RbMg4As3 (P4/mmm)

This crystal was derived from RbMg4Sb3 (P4/mmm; itself a constructed crystal) by replacing Sb by As.

Method
Structure relaxed by r2SCAN in the program VASP. Also run on that structure: the hybrid HSE06 (VASP).

Computing times, on virtual CPUs of a shared AMD EPYC server
Method | k-points | One run
r2SCAN (VASP) | 5×5×2 | not given
r2SCAN+D4 (VASP) | 5×5×2 | not given
TASK (GPAW) | 5×5×2 | 3.9 min on 2 CPUs
HSE03 (VASP) | 3×3×1 | not given
HSE06 (VASP) | 4×4×2 | not given
One run is the wall time to compute the 8-atom cell from scratch, at fixed geometry with those k-points, plus any analysis of its bands, orbitals and charges, which differs between methods. Semilocal runs correct the energies, forces and stresses of HSE06 (VASP) for a coarse k-mesh, and a single run's time leaves them out.

For the thermal conductivity, force constants were fitted to randomly displaced supercells, with k-meshes of their own, for the phonons' Boltzmann equation with three-phonon, four-phonon and isotope scattering. The crystal is perfect, ordered and at its 0 K volume, and conduction and scattering by electrons are left out. With r2SCAN or PBEsol, half of about 90 measured crystals came within a fifth and nine in ten within a factor of 2, not counting the softest and most anharmonic, for which no value is given. Heat that tunnels between modes is added, by Wigner's formula. Where no program gave Born charges under r2SCAN, PBEsol's were used, which in eleven tests changed a value by up to 4%. A learned potential lacks long-range dipole forces, and is typically 10 to 25% from DFT. The HSE06 k-mesh is coarse, which can put its gap about 0.05 eV off.

Properties
Method | Band gap (eV) | Formation energy (eV/atom) | Volume per atom (Å³) | Mean lattice thermal conductivity at 300 K (W/(m K))
r2SCAN | 1.48 | −0.811 | 26.11 | 2.27
HSE06 | 1.72 | n/a | n/a | n/a

In r2SCAN the gap is indirect; the valence edge is mainly As p; the conduction edge is mainly Mg p and As s. PBEsol in the program VASP disagrees on the band gap, giving 0.99 eV. TASK in the program GPAW disagrees on the band gap, giving 2.18 eV.

Stability
At 0 K, r2SCAN finds no imaginary vibration at the zone centre.

Structure
{"space_group": "P4/mmm (No. 123)", "abc_angstrom": [4.45, 4.45, 10.548], "angles": [90, 90, 90], "sites": [["Mg", "4i", 0, 0.5, 0.3406], ["Rb", "1a", 0, 0, 0], ["As", "1b", 0, 0, 0.5], ["As", "2h", 0.5, 0.5, 0.2129]]}